Relaxed structures from a DFT study of SiMe3(NHSiMe3) adsorbed on bare θ-TaN(0001), ending in Ta

They can include metastable forms and reference structures, such as a clean host or a free molecule. Learned potentials proposed many of the starting structures, and made any amorphous part.

A slab (C6H19N37Si2Ta48), relaxed in r2SCAN+rVV10 with the first 36 atoms held:
112
Lattice="10.1499 0 0 -5.0749 8.79 0 0 0 33" pbc="T T F"
Ta 0 0 5
Ta 5.075 0 5
Ta 2.537 1.465 5
Ta 7.612 1.465 5
Ta 0 2.93 5
Ta 5.075 2.93 5
Ta -2.537 4.395 5
Ta 2.537 4.395 5
Ta 0 5.86 5
Ta 5.075 5.86 5
Ta -2.537 7.325 5
Ta 2.537 7.325 5
N 3.383 0 6.44
N 8.458 0 6.44
N 0.846 1.465 6.44
N 5.921 1.465 6.44
N -1.692 2.93 6.44
N 3.383 2.93 6.44
N 0.846 4.395 6.44
N 5.921 4.395 6.44
N -1.692 5.86 6.44
N 3.383 5.86 6.44
N -4.229 7.325 6.44
N 0.846 7.325 6.44
Ta 0 0 7.88
Ta 5.075 0 7.88
Ta 2.537 1.465 7.88
Ta 7.612 1.465 7.88
Ta 0 2.93 7.88
Ta 5.075 2.93 7.88
Ta -2.537 4.395 7.88
Ta 2.537 4.395 7.88
Ta 0 5.86 7.88
Ta 5.075 5.86 7.88
Ta -2.537 7.325 7.88
Ta 2.537 7.325 7.88
N 8.456 0.003 9.32
N 0.843 1.466 9.319
N 5.924 1.466 9.323
N 3.384 2.929 9.319
N 8.455 2.931 9.33
N 0.842 4.393 9.32
N 5.925 4.395 9.328
N -1.695 5.854 9.325
N 3.386 5.859 9.32
N 0.845 7.324 9.319
N 5.92 7.321 9.32
N -1.692 8.789 9.32
Ta 5.077 0.001 10.763
Ta 10.147 0.002 10.76
Ta 2.538 1.466 10.759
Ta 7.612 1.469 10.779
Ta -0.005 2.93 10.773
Ta 5.081 2.933 10.771
Ta 2.538 4.393 10.759
Ta 7.611 4.395 10.798
Ta -0.004 5.856 10.764
Ta 5.079 5.859 10.773
Ta -2.539 7.32 10.765
Ta 2.537 7.326 10.76
N 8.451 0.003 12.173
N 0.846 1.466 12.17
N 5.922 1.463 12.187
N 3.387 2.926 12.163
N 8.453 2.931 12.222
N 0.846 4.39 12.169
N 5.922 4.403 12.213
N -1.695 5.854 12.199
N 3.385 5.857 12.169
N 0.844 7.32 12.161
N 5.916 7.325 12.169
N -1.691 8.787 12.159
Ta 2.543 1.455 13.628
Ta 5.04 2.913 13.629
Ta 2.53 4.407 13.617
Ta 0.016 5.881 13.625
Ta 2.529 7.308 13.617
Ta -2.517 7.355 13.625
Ta -5.052 8.787 13.607
Ta -0.024 8.777 13.638
Ta 7.607 1.426 13.698
Ta 0.023 2.934 13.669
Ta 5.045 5.883 13.695
Ta 7.614 4.391 13.782
H 0.669 2.539 15.673
H 5.704 6.715 15.672
H 8.379 0.81 15.799
H 6.794 1.72 15.78
H 4.344 5.46 15.793
H -1.849 5.212 16.206
N -2.476 4.402 16.283
C 5.127 6.029 16.347
C 7.699 1.466 16.392
C 0.239 3.06 16.573
H 0.655 4.066 16.625
H 4.838 2.907 16.76
Si -1.583 3.007 16.958
H 4.569 6.708 16.997
H 7.298 0.818 17.175
Si 6.249 4.875 17.264
H 0.729 2.459 17.35
C 5.241 3.361 17.675
H 5.751 2.582 18.24
H 4.378 3.689 18.263
H -2.794 6.743 18.415
C -1.559 3.008 18.843
C -3.332 5.852 18.756
H -1.068 2.076 19.142
H -0.955 3.828 19.238
H 7.619 3.034 19.333
H 5.942 6.201 19.31
H -2.688 5.316 19.449

A slab (C6H19N37Si2Ta48), relaxed in r2SCAN+rVV10 with the first 36 atoms held:
112
Lattice="10.1499 0 0 -5.0749 8.79 0 0 0 33" pbc="T T F"
Ta 0 0 5
Ta 5.075 0 5
Ta 2.537 1.465 5
Ta 7.612 1.465 5
Ta 0 2.93 5
Ta 5.075 2.93 5
Ta -2.537 4.395 5
Ta 2.537 4.395 5
Ta 0 5.86 5
Ta 5.075 5.86 5
Ta -2.537 7.325 5
Ta 2.537 7.325 5
N 3.383 0 6.44
N 8.458 0 6.44
N 0.846 1.465 6.44
N 5.921 1.465 6.44
N -1.692 2.93 6.44
N 3.383 2.93 6.44
N 0.846 4.395 6.44
N 5.921 4.395 6.44
N -1.692 5.86 6.44
N 3.383 5.86 6.44
N -4.229 7.325 6.44
N 0.846 7.325 6.44
Ta 0 0 7.88
Ta 5.075 0 7.88
Ta 2.537 1.465 7.88
Ta 7.612 1.465 7.88
Ta 0 2.93 7.88
Ta 5.075 2.93 7.88
Ta -2.537 4.395 7.88
Ta 2.537 4.395 7.88
Ta 0 5.86 7.88
Ta 5.075 5.86 7.88
Ta -2.537 7.325 7.88
Ta 2.537 7.325 7.88
N 8.458 0 9.32
N 0.844 1.466 9.32
N 5.92 1.467 9.322
N -1.694 2.933 9.327
N 3.385 2.93 9.321
N 0.842 4.396 9.322
N 5.924 4.393 9.327
N -1.692 5.854 9.328
N 3.384 5.859 9.319
N 0.843 7.322 9.321
N 5.921 7.323 9.321
N -1.692 8.788 9.319
Ta 0 0 10.762
Ta 5.072 -0.001 10.763
Ta 2.538 1.466 10.76
Ta 7.611 1.47 10.769
Ta -0.003 2.934 10.771
Ta 5.078 2.93 10.773
Ta -2.536 4.391 10.794
Ta 2.539 4.398 10.763
Ta -0.004 5.857 10.775
Ta 5.077 5.857 10.769
Ta -2.536 7.321 10.767
Ta 2.536 7.324 10.761
N 8.455 -0.001 12.165
N 0.844 1.465 12.166
N 5.913 1.464 12.177
N -1.692 2.931 12.201
N 3.386 2.931 12.172
N 0.847 4.4 12.181
N 5.925 4.386 12.207
N -1.689 5.851 12.208
N 3.385 5.862 12.169
N 0.842 7.323 12.173
N 5.919 7.323 12.166
N -1.696 8.789 12.165
Ta 5.089 0.001 13.621
Ta 7.621 1.429 13.632
Ta 2.515 1.463 13.62
Ta 0.021 2.902 13.65
Ta 2.525 4.383 13.617
Ta 5.072 5.877 13.631
Ta -2.554 7.338 13.624
Ta 2.542 7.344 13.624
Ta 5.074 8.787 13.639
Ta 5.051 2.918 13.69
Ta 0.013 5.876 13.694
Ta 7.608 4.399 13.775
H 5.35 2.165 15.707
H 4.496 3.834 15.681
H 0.838 5.609 15.743
H -0.664 6.678 15.701
H -2.901 5.465 16.135
H -0.364 2.392 16.297
C 4.957 3.031 16.306
N -2.555 4.517 16.342
C -0.01 6.032 16.339
H 4.144 2.61 16.902
H 1.025 3.238 16.976
H 0.473 6.736 17.021
C -0.043 3.053 17.116
Si -0.969 4.668 17.164
Si 6.345 3.712 17.334
H 7.523 1.548 17.476
H 5.152 5.789 17.885
H -0.169 2.48 18.038
C 7.075 2.232 18.204
C 5.572 4.97 18.478
H 6.254 1.695 18.689
C -1.152 5.227 18.947
H 7.82 2.455 18.967
H 4.746 4.512 19.029
H -1.624 6.21 19.009
H 6.264 5.4 19.201
H -0.143 5.325 19.36
H -1.703 4.543 19.593

A slab (C6H19N37Si2Ta48), relaxed in r2SCAN+rVV10 with the first 36 atoms held:
112
Lattice="10.1499 0 0 -5.0749 8.79 0 0 0 33" pbc="T T F"
Ta 0 0 5
Ta 5.075 0 5
Ta 2.537 1.465 5
Ta 7.612 1.465 5
Ta 0 2.93 5
Ta 5.075 2.93 5
Ta -2.537 4.395 5
Ta 2.537 4.395 5
Ta 0 5.86 5
Ta 5.075 5.86 5
Ta -2.537 7.325 5
Ta 2.537 7.325 5
N 3.383 0 6.44
N 8.458 0 6.44
N 0.846 1.465 6.44
N 5.921 1.465 6.44
N -1.692 2.93 6.44
N 3.383 2.93 6.44
N 0.846 4.395 6.44
N 5.921 4.395 6.44
N -1.692 5.86 6.44
N 3.383 5.86 6.44
N -4.229 7.325 6.44
N 0.846 7.325 6.44
Ta 0 0 7.88
Ta 5.075 0 7.88
Ta 2.537 1.465 7.88
Ta 7.612 1.465 7.88
Ta 0 2.93 7.88
Ta 5.075 2.93 7.88
Ta -2.537 4.395 7.88
Ta 2.537 4.395 7.88
Ta 0 5.86 7.88
Ta 5.075 5.86 7.88
Ta -2.537 7.325 7.88
Ta 2.537 7.325 7.88
N 8.456 0.003 9.32
N 0.843 1.467 9.32
N 5.924 1.466 9.323
N 3.384 2.929 9.319
N 8.456 2.931 9.332
N 0.842 4.392 9.321
N 5.925 4.395 9.328
N -1.695 5.854 9.325
N 3.386 5.859 9.319
N 0.845 7.324 9.319
N 5.92 7.321 9.32
N -1.692 8.789 9.319
Ta 5.077 0 10.762
Ta 10.147 0.002 10.76
Ta 2.537 1.466 10.76
Ta 7.612 1.469 10.78
Ta -0.005 2.931 10.777
Ta 5.081 2.933 10.769
Ta -2.538 4.394 10.798
Ta 2.538 4.393 10.759
Ta -0.004 5.855 10.764
Ta 5.079 5.859 10.771
Ta -2.539 7.32 10.764
Ta 2.537 7.326 10.759
N 8.45 0.002 12.173
N 0.844 1.467 12.173
N 5.921 1.462 12.186
N 3.389 2.926 12.16
N 8.456 2.931 12.229
N 0.846 4.391 12.174
N 5.923 4.403 12.212
N -1.696 5.853 12.198
N 3.386 5.858 12.167
N 0.843 7.319 12.158
N 5.916 7.324 12.167
N -1.691 8.787 12.159
Ta 2.549 1.45 13.628
Ta 5.038 2.915 13.627
Ta 2.541 4.412 13.614
Ta 0.018 5.888 13.621
Ta 2.528 7.31 13.616
Ta -2.522 7.353 13.625
Ta -5.053 8.784 13.607
Ta -0.025 8.776 13.635
Ta 7.602 1.424 13.699
Ta 0.042 2.925 13.694
Ta 5.046 5.88 13.69
Ta 7.598 4.391 13.776
H 0.305 3.889 15.66
H 5.686 6.717 15.708
H 6.733 1.715 15.759
H 0.366 2.064 15.829
H 4.331 5.464 15.795
H 8.296 0.78 15.855
H -1.888 5.198 16.242
C 0.102 3.016 16.347
N -2.519 4.391 16.31
C 7.61 1.46 16.411
C 5.099 6.031 16.37
H 4.822 2.873 16.808
Si -1.639 2.984 16.973
H 4.525 6.701 17.016
H 0.878 3.14 17.107
H 7.164 0.836 17.189
Si 6.21 4.87 17.289
C 5.208 3.356 17.714
H 5.724 2.6 18.306
H 4.336 3.688 18.286
H -2.771 6.685 18.476
C -1.503 2.978 18.847
C -3.358 5.818 18.794
H -0.936 2.079 19.111
H -0.935 3.836 19.212
H 5.922 6.201 19.335
H 7.7 2.937 19.385
H -2.756 5.242 19.494

A slab (C6H19N37Si2Ta48), relaxed in r2SCAN+rVV10 with the first 36 atoms held:
112
Lattice="10.1499 0 0 -5.0749 8.79 0 0 0 33" pbc="T T F"
Ta 0 0 5
Ta 5.075 0 5
Ta 2.537 1.465 5
Ta 7.612 1.465 5
Ta 0 2.93 5
Ta 5.075 2.93 5
Ta -2.537 4.395 5
Ta 2.537 4.395 5
Ta 0 5.86 5
Ta 5.075 5.86 5
Ta -2.537 7.325 5
Ta 2.537 7.325 5
N 3.383 0 6.44
N 8.458 0 6.44
N 0.846 1.465 6.44
N 5.921 1.465 6.44
N -1.692 2.93 6.44
N 3.383 2.93 6.44
N 0.846 4.395 6.44
N 5.921 4.395 6.44
N -1.692 5.86 6.44
N 3.383 5.86 6.44
N -4.229 7.325 6.44
N 0.846 7.325 6.44
Ta 0 0 7.88
Ta 5.075 0 7.88
Ta 2.537 1.465 7.88
Ta 7.612 1.465 7.88
Ta 0 2.93 7.88
Ta 5.075 2.93 7.88
Ta -2.537 4.395 7.88
Ta 2.537 4.395 7.88
Ta 0 5.86 7.88
Ta 5.075 5.86 7.88
Ta -2.537 7.325 7.88
Ta 2.537 7.325 7.88
N 0.842 1.459 9.325
N 5.923 1.464 9.319
N 3.382 2.929 9.32
N 8.458 2.926 9.32
N 0.846 4.394 9.319
N 5.92 4.395 9.319
N -1.694 5.862 9.32
N 3.382 5.863 9.323
N -4.231 7.328 9.328
N 0.849 7.325 9.32
N -1.695 8.787 9.32
N 3.386 8.788 9.33
Ta 2.533 1.461 10.765
Ta 7.615 1.461 10.773
Ta -0.002 2.925 10.764
Ta 5.075 2.931 10.759
Ta 2.537 4.397 10.763
Ta 7.61 4.394 10.759
Ta 0.001 5.86 10.76
Ta 5.074 5.866 10.771
Ta -2.54 7.328 10.773
Ta 2.542 7.326 10.779
Ta -5.075 8.788 10.798
Ta 0.002 8.788 10.76
N 0.842 1.459 12.199
N 5.921 1.466 12.17
N 3.38 2.929 12.159
N 8.454 2.927 12.169
N 0.842 4.391 12.161
N 5.916 4.396 12.162
N -1.695 5.861 12.169
N 3.381 5.86 12.187
N -4.223 7.33 12.213
N 0.852 7.32 12.173
N -1.69 8.786 12.169
N 3.386 8.786 12.222
Ta 5.06 0.018 13.607
Ta 2.553 1.497 13.625
Ta 5.063 2.929 13.628
Ta 0.01 2.954 13.625
Ta -2.523 4.394 13.617
Ta 2.538 4.368 13.638
Ta -0.01 5.844 13.618
Ta 5.078 5.821 13.629
Ta 7.605 1.487 13.669
Ta -2.503 7.311 13.695
Ta 2.506 7.301 13.698
Ta 5.07 8.789 13.782
H 6.944 1.845 15.678
H -2.12 8.297 15.674
H -2.511 6.489 15.793
H 3.169 6.741 15.777
H 1.588 7.662 15.789
H 0.365 0.997 16.213
N -0.025 0.05 16.288
C -2.419 7.451 16.348
C 2.494 7.399 16.386
C 7.61 1.733 16.577
H 8.276 2.595 16.626
H 5.167 5.633 16.74
Si 8.47 0.127 16.961
H -1.55 7.315 16.998
H 2.127 6.727 17.167
Si -3.982 7.834 17.264
H 6.846 1.863 17.356
C 5.358 6.201 17.66
H 6.072 5.611 18.243
H 4.428 6.25 18.224
H 2.155 0.921 18.444
C 1.649 0.007 18.771
C 8.451 0.136 18.846
H 7.396 0.1 19.138
H 8.863 1.064 19.25
H 3.876 8.09 19.332
H -2.691 8.204 19.321
H 0.859 0.289 19.464

A slab (C6H19N37Si2Ta48), relaxed in r2SCAN+rVV10 with the first 36 atoms held:
112
Lattice="10.1499 0 0 -5.0749 8.79 0 0 0 33" pbc="T T F"
Ta 0 0 5
Ta 5.075 0 5
Ta 2.537 1.465 5
Ta 7.612 1.465 5
Ta 0 2.93 5
Ta 5.075 2.93 5
Ta -2.537 4.395 5
Ta 2.537 4.395 5
Ta 0 5.86 5
Ta 5.075 5.86 5
Ta -2.537 7.325 5
Ta 2.537 7.325 5
N 3.383 0 6.44
N 8.458 0 6.44
N 0.846 1.465 6.44
N 5.921 1.465 6.44
N -1.692 2.93 6.44
N 3.383 2.93 6.44
N 0.846 4.395 6.44
N 5.921 4.395 6.44
N -1.692 5.86 6.44
N 3.383 5.86 6.44
N -4.229 7.325 6.44
N 0.846 7.325 6.44
Ta 0 0 7.88
Ta 5.075 0 7.88
Ta 2.537 1.465 7.88
Ta 7.612 1.465 7.88
Ta 0 2.93 7.88
Ta 5.075 2.93 7.88
Ta -2.537 4.395 7.88
Ta 2.537 4.395 7.88
Ta 0 5.86 7.88
Ta 5.075 5.86 7.88
Ta -2.537 7.325 7.88
Ta 2.537 7.325 7.88
N 8.456 0.004 9.324
N 0.845 1.468 9.323
N 5.924 1.464 9.327
N -1.692 2.929 9.334
N 3.384 2.929 9.317
N 0.84 4.391 9.323
N 5.925 4.394 9.324
N -1.695 5.853 9.325
N 3.382 5.861 9.318
N -4.228 7.326 9.319
N 0.843 7.323 9.321
N -1.691 8.789 9.321
Ta -0.001 0.004 10.763
Ta 2.54 1.468 10.762
Ta 7.613 1.469 10.79
Ta -0.003 2.929 10.784
Ta 5.08 2.932 10.763
Ta 2.535 4.393 10.755
Ta 7.613 4.392 10.79
Ta -0.005 5.853 10.768
Ta 5.079 5.861 10.759
Ta -2.539 7.321 10.763
Ta 2.536 7.327 10.759
Ta 0 8.787 10.767
N 0.858 1.462 12.19
N 5.9 1.463 12.197
N -1.685 2.937 12.241
N 3.385 2.94 12.157
N 0.848 4.393 12.186
N 5.928 4.406 12.188
N -1.701 5.849 12.199
N 3.389 5.848 12.158
N 0.844 7.31 12.167
N 5.914 7.334 12.169
N -1.697 8.785 12.171
N 3.387 8.781 12.18
Ta 2.547 1.445 13.625
Ta 5.029 2.99 13.638
Ta 2.544 4.416 13.617
Ta 0.006 5.864 13.64
Ta 5.039 5.889 13.625
Ta -2.538 7.335 13.628
Ta 2.544 7.294 13.609
Ta -5.056 8.775 13.626
Ta -0.033 8.767 13.643
Ta 7.588 1.456 13.673
Ta 0.042 2.905 13.718
Ta -2.549 4.442 13.772
H 1.794 8.663 14.637
C 5.578 1.604 15.135
H 5.051 2.521 15.585
H 1.061 3.131 15.606
Si 8.552 2.66 15.88
H 5.724 1.009 16.035
N -2.453 4.254 16.078
H 0.271 5.698 16.107
C 0.234 2.904 16.343
H 6.709 4.063 16.258
H -3.23 7.498 16.365
H -0.32 7.251 16.697
H 0.551 1.976 16.822
C -0.272 6.188 16.934
H 8.093 0.514 17.083
H 0.31 3.728 17.056
C 7.983 1.572 17.33
Si -1.985 5.507 17.256
H 5.867 6.454 17.307
C -3.267 6.855 17.253
H 6.941 1.764 17.589
H 0.376 6.059 17.808
H -3.112 7.497 18.127
H 8.593 1.788 18.211
C -2.005 4.71 18.952
H -1.22 3.959 19.07
H 7.188 4.227 19.165
H -1.844 5.473 19.719

A slab (C6H19N37Si2Ta48), relaxed in r2SCAN+rVV10 with the first 36 atoms held:
112
Lattice="10.1499 0 0 -5.0749 8.79 0 0 0 33" pbc="T T F"
Ta 0 0 5
Ta 5.075 0 5
Ta 2.537 1.465 5
Ta 7.612 1.465 5
Ta 0 2.93 5
Ta 5.075 2.93 5
Ta -2.537 4.395 5
Ta 2.537 4.395 5
Ta 0 5.86 5
Ta 5.075 5.86 5
Ta -2.537 7.325 5
Ta 2.537 7.325 5
N 3.383 0 6.44
N 8.458 0 6.44
N 0.846 1.465 6.44
N 5.921 1.465 6.44
N -1.692 2.93 6.44
N 3.383 2.93 6.44
N 0.846 4.395 6.44
N 5.921 4.395 6.44
N -1.692 5.86 6.44
N 3.383 5.86 6.44
N -4.229 7.325 6.44
N 0.846 7.325 6.44
Ta 0 0 7.88
Ta 5.075 0 7.88
Ta 2.537 1.465 7.88
Ta 7.612 1.465 7.88
Ta 0 2.93 7.88
Ta 5.075 2.93 7.88
Ta -2.537 4.395 7.88
Ta 2.537 4.395 7.88
Ta 0 5.86 7.88
Ta 5.075 5.86 7.88
Ta -2.537 7.325 7.88
Ta 2.537 7.325 7.88
N 8.458 0.001 9.326
N 0.844 1.462 9.321
N 5.92 1.467 9.324
N 3.386 2.928 9.322
N 8.452 2.933 9.325
N 0.844 4.394 9.319
N 5.922 4.394 9.331
N -1.695 5.856 9.327
N 3.384 5.86 9.321
N 0.847 7.323 9.321
N 5.92 7.324 9.324
N -1.69 8.787 9.32
Ta -0.001 0.001 10.771
Ta 2.541 1.462 10.76
Ta 7.61 1.473 10.774
Ta -0.004 2.931 10.76
Ta 5.077 2.932 10.777
Ta 2.538 4.391 10.758
Ta 7.609 4.397 10.786
Ta -0.002 5.855 10.764
Ta 5.075 5.859 10.775
Ta -2.538 7.322 10.768
Ta 2.538 7.324 10.764
Ta 0.004 8.789 10.762
N 8.453 0.011 12.201
N 0.849 1.474 12.165
N 5.912 1.464 12.177
N 3.377 2.926 12.181
N -1.688 2.951 12.189
N 0.852 4.388 12.168
N 5.921 4.392 12.23
N 3.365 5.848 12.166
N -1.686 5.855 12.198
N -4.223 7.331 12.184
N 0.844 7.314 12.168
N -1.681 8.787 12.174
Ta 2.513 1.468 13.625
Ta 7.597 1.475 13.646
Ta 0.018 2.923 13.612
Ta 2.522 4.383 13.623
Ta 5.047 5.849 13.619
Ta 0.02 5.861 13.644
Ta -2.5 7.342 13.631
Ta -0.018 8.776 13.62
Ta 10.145 0.006 13.65
Ta 5.047 2.894 13.702
Ta 2.522 7.289 13.66
Ta -2.484 4.405 13.772
H -4.217 7.328 14.708
C 3.25 8.729 15.106
H 2.762 7.8 15.58
H 4.705 1.95 15.672
Si 5.711 4.42 15.813
H 8.569 0.497 16.014
N 7.5 4.37 16.105
H 0.445 5.834 16.248
H 7.76 3.393 16.251
C 5.042 2.737 16.404
H -2.239 7.6 16.428
H 0.415 4.173 16.85
H 5.033 6.685 16.777
H 5.809 2.236 17
H 4.153 2.924 17.011
H 3.822 5.423 16.999
C 4.894 5.633 17.021
C 0.074 5.19 17.059
Si -1.762 5.309 17.331
C -2.263 7.1 17.403
H -3.241 7.267 17.853
H 0.582 5.538 17.967
H 5.266 5.455 18.035
H -1.52 7.617 18.019
H -1.747 3.442 18.968
C -2.13 4.467 18.967
H 6.952 4.42 19.189
H -1.643 4.994 19.792

A slab (C6H19N37Si2Ta48), relaxed in rev-vdW-DF2 with the first 36 atoms held:
112
Lattice="10.1844 0 0 -5.0922 8.8199 0 0 0 33.1122" pbc="T T F"
Ta 0 0 5.017
Ta 5.092 0 5.017
Ta 2.546 1.47 5.017
Ta 7.638 1.47 5.017
Ta 0 2.94 5.017
Ta 5.092 2.94 5.017
Ta -2.546 4.41 5.017
Ta 2.546 4.41 5.017
Ta 0 5.88 5.017
Ta 5.092 5.88 5.017
Ta -2.546 7.35 5.017
Ta 2.546 7.35 5.017
N 3.394 0 6.462
N 8.487 0 6.462
N 0.849 1.47 6.462
N 5.941 1.47 6.462
N -1.698 2.94 6.462
N 3.395 2.94 6.462
N 0.849 4.41 6.462
N 5.941 4.41 6.462
N -1.698 5.88 6.462
N 3.394 5.88 6.462
N -4.243 7.35 6.462
N 0.849 7.35 6.462
Ta 0 0 7.907
Ta 5.092 0 7.907
Ta 2.546 1.47 7.907
Ta 7.638 1.47 7.907
Ta 0 2.94 7.907
Ta 5.092 2.94 7.907
Ta -2.546 4.41 7.907
Ta 2.546 4.41 7.907
Ta 0 5.88 7.907
Ta 5.092 5.88 7.907
Ta -2.546 7.35 7.907
Ta 2.546 7.35 7.907
N 3.394 -0.001 9.352
N 8.485 0.003 9.353
N 0.846 1.472 9.352
N 5.944 1.471 9.355
N 3.395 2.94 9.351
N 8.485 2.941 9.363
N 0.845 4.407 9.353
N 5.945 4.41 9.359
N -1.701 5.874 9.357
N 3.397 5.879 9.352
N 0.848 7.349 9.351
N 5.941 7.346 9.352
Ta 5.094 0.001 10.799
Ta 10.182 0.002 10.797
Ta 2.546 1.471 10.797
Ta 7.638 1.475 10.815
Ta -0.005 2.941 10.812
Ta 5.098 2.943 10.806
Ta -2.546 4.409 10.833
Ta 2.546 4.409 10.796
Ta -0.004 5.876 10.802
Ta 5.096 5.879 10.806
Ta -2.547 7.345 10.802
Ta 2.546 7.351 10.796
N 8.479 0.004 12.214
N 0.846 1.474 12.214
N 5.943 1.468 12.227
N 3.399 2.937 12.201
N 0.847 4.406 12.217
N -1.703 5.87 12.24
N 3.4 5.878 12.208
N 0.847 7.346 12.2
N 5.937 7.347 12.21
N -1.697 8.818 12.2
N 8.484 2.941 12.269
N 5.944 4.418 12.252
Ta 7.631 1.432 13.733
Ta 2.558 1.456 13.672
Ta 0.037 2.933 13.73
Ta 5.056 2.928 13.669
Ta 2.549 4.426 13.659
Ta 0.017 5.907 13.665
Ta 5.066 5.9 13.726
Ta 2.537 7.338 13.661
Ta -2.531 7.376 13.67
Ta -5.072 8.815 13.651
Ta -0.022 8.808 13.679
Ta 7.623 4.404 13.813
H 0.313 3.896 15.696
H 6.77 1.714 15.814
H 4.356 5.457 15.824
H 5.681 6.766 15.778
H 0.388 2.062 15.911
H 8.329 0.762 15.964
H -1.888 5.23 16.281
C 0.114 3.03 16.405
N -2.525 4.415 16.36
C 5.101 6.05 16.422
C 7.639 1.465 16.493
H 4.849 2.882 16.908
Si -1.636 3.001 17.036
H 4.486 6.69 17.075
H 0.889 3.189 17.174
H 7.166 0.87 17.291
Si 6.235 4.905 17.352
C 5.231 3.39 17.812
H 5.751 2.647 18.431
H 4.349 3.737 18.376
H -2.772 6.759 18.502
C -3.353 5.885 18.843
C -1.49 3.011 18.919
H -0.915 2.108 19.189
H -0.918 3.88 19.278
H 5.96 6.271 19.395
H 7.743 2.97 19.465
H -2.732 5.317 19.546

A slab (C6H19N37Si2Ta48), relaxed in vdW-DF2 with the first 36 atoms held:
112
Lattice="10.427 0 0 -5.2135 9.03 0 0 0 33.9009" pbc="T T F"
Ta 0 0 5.136
Ta 5.214 0 5.136
Ta 2.606 1.505 5.136
Ta 7.82 1.505 5.136
Ta 0 3.01 5.136
Ta 5.214 3.01 5.136
Ta -2.606 4.515 5.136
Ta 2.606 4.515 5.136
Ta 0 6.02 5.136
Ta 5.213 6.02 5.136
Ta -2.606 7.525 5.136
Ta 2.606 7.525 5.136
N 3.475 0 6.616
N 8.689 0 6.616
N 0.869 1.505 6.616
N 6.083 1.505 6.616
N -1.738 3.01 6.616
N 3.475 3.01 6.616
N 0.869 4.515 6.616
N 6.083 4.515 6.616
N -1.738 6.02 6.616
N 3.475 6.02 6.616
N -4.345 7.525 6.616
N 0.869 7.525 6.616
Ta 0 0 8.095
Ta 5.214 0 8.095
Ta 2.606 1.505 8.095
Ta 7.82 1.505 8.095
Ta 0 3.01 8.095
Ta 5.214 3.01 8.095
Ta -2.606 4.515 8.095
Ta 2.606 4.515 8.095
Ta 0 6.02 8.095
Ta 5.213 6.02 8.095
Ta -2.606 7.525 8.095
Ta 2.606 7.525 8.095
N 3.475 -0.001 9.577
N 8.689 -0.001 9.577
N 0.868 1.504 9.577
N 6.082 1.504 9.577
N -1.738 3.009 9.577
N 3.475 3.009 9.577
N 0.868 4.514 9.577
N 6.082 4.514 9.577
N -1.738 6.019 9.577
N 3.475 6.019 9.576
N -4.345 7.524 9.577
N 0.869 7.525 9.577
Ta 0 0 11.064
Ta 5.214 0 11.065
Ta 2.607 1.505 11.064
Ta 7.82 1.505 11.064
Ta 0 3.01 11.063
Ta 5.213 3.01 11.064
Ta -2.607 4.515 11.064
Ta 2.607 4.515 11.063
Ta 0 6.021 11.064
Ta 5.213 6.02 11.063
Ta -2.607 7.525 11.064
Ta 2.607 7.526 11.064
N 0.868 1.504 12.502
N 6.081 1.504 12.504
N 3.475 3.009 12.502
N 8.689 3.008 12.502
N 0.868 4.514 12.501
N 6.081 4.513 12.502
N -1.739 6.018 12.503
N 3.474 6.019 12.502
N 0.868 7.524 12.503
N 6.081 7.524 12.502
N -1.739 9.029 12.503
N 3.475 9.029 12.502
Ta 2.604 1.502 14.021
Ta 7.82 1.501 14.023
Ta -0.001 3.008 14.021
Ta 5.211 3.008 14.025
Ta 2.603 4.513 14.02
Ta 7.818 4.512 14.021
Ta -0.002 6.017 14.021
Ta 5.213 6.019 14.019
Ta -2.608 7.522 14.022
Ta 2.606 7.522 14.022
Ta -0.002 9.027 14.024
Ta 5.213 9.027 14.021
H 5.091 3.557 17.047
H 0.147 3.702 17.132
H 8.295 1.459 17.319
H 5.935 6.625 17.329
H -2.23 5.054 17.832
C 4.992 3.502 18.137
C 0.227 3.614 18.221
C 8.42 1.47 18.407
H 5.214 2.472 18.434
H 0.977 2.844 18.431
H 3.943 3.703 18.382
C 5.742 6.495 18.4
N 7.843 4.432 18.555
H 0.612 4.568 18.598
H 4.685 6.724 18.57
H 9.145 0.69 18.665
H 7.459 1.187 18.85
H -4.089 7.241 18.934
Si -1.437 3.176 19.01
Si 6.163 4.741 18.973
C 5.904 4.591 20.843
C -1.228 3.091 20.89
H -0.444 2.372 21.148
H 4.877 4.87 21.1
H 6.06 3.57 21.198
H -0.943 4.062 21.302
H 8.284 2.77 21.395
H 6.581 5.246 21.398
